Relaxed crystal structures

KZnP (R-3m), relaxed in r2SCAN+rVV10:
{"group": "R-3m", "cell": {"a": 4.032, "c": 32.192}, "sites": [["K", "3a", 0, 0, 0], ["K", "3b", 0, 0, 0.5], ["Zn", "6c", 0, 0, 0.4081], ["P", "6c", 0, 0, 0.2537]]}

KMg4Sb3 (R-3m), relaxed in r2SCAN+rVV10:
{"group": "R-3m", "cell": {"a": 4.715, "c": 37.418}, "sites": [["K", "3a", 0, 0, 0], ["Mg", "6c", 0, 0, 0.1981], ["Mg", "6c", 0, 0, 0.4135], ["Sb", "3b", 0, 0, 0.5], ["Sb", "6c", 0, 0, 0.2713]]}

KMg4BiAs2 (R-3m), relaxed in r2SCAN+rVV10:
{"group": "R-3m", "cell": {"a": 4.524, "c": 36.576}, "sites": [["K", "3a", 0, 0, 0], ["Mg", "6c", 0, 0, 0.2019], ["Mg", "6c", 0, 0, 0.4081], ["Bi", "3b", 0, 0, 0.5], ["As", "6c", 0, 0, 0.2718]]}

KMg4As2P (R-3m), relaxed in r2SCAN+rVV10:
{"group": "R-3m", "cell": {"a": 4.355, "c": 35.302}, "sites": [["K", "3a", 0, 0, 0], ["Mg", "6c", 0, 0, 0.1965], ["Mg", "6c", 0, 0, 0.4139], ["P", "3b", 0, 0, 0.5], ["As", "6c", 0, 0, 0.2685]]}

KMg4BiSb2 (R-3m), relaxed in r2SCAN+rVV10:
{"group": "R-3m", "cell": {"a": 4.746, "c": 37.698}, "sites": [["K", "3a", 0, 0, 0], ["Mg", "6c", 0, 0, 0.1991], ["Mg", "6c", 0, 0, 0.4122], ["Bi", "3b", 0, 0, 0.5], ["Sb", "6c", 0, 0, 0.2719]]}

KMg2Zn2As3 (R-3m), relaxed in r2SCAN+rVV10:
{"group": "R-3m", "cell": {"a": 4.181, "c": 36.473}, "sites": [["K", "3a", 0, 0, 0], ["Mg", "6c", 0, 0, 0.1984], ["Zn", "6c", 0, 0, 0.4087], ["As", "3b", 0, 0, 0.5], ["As", "6c", 0, 0, 0.2693]]}
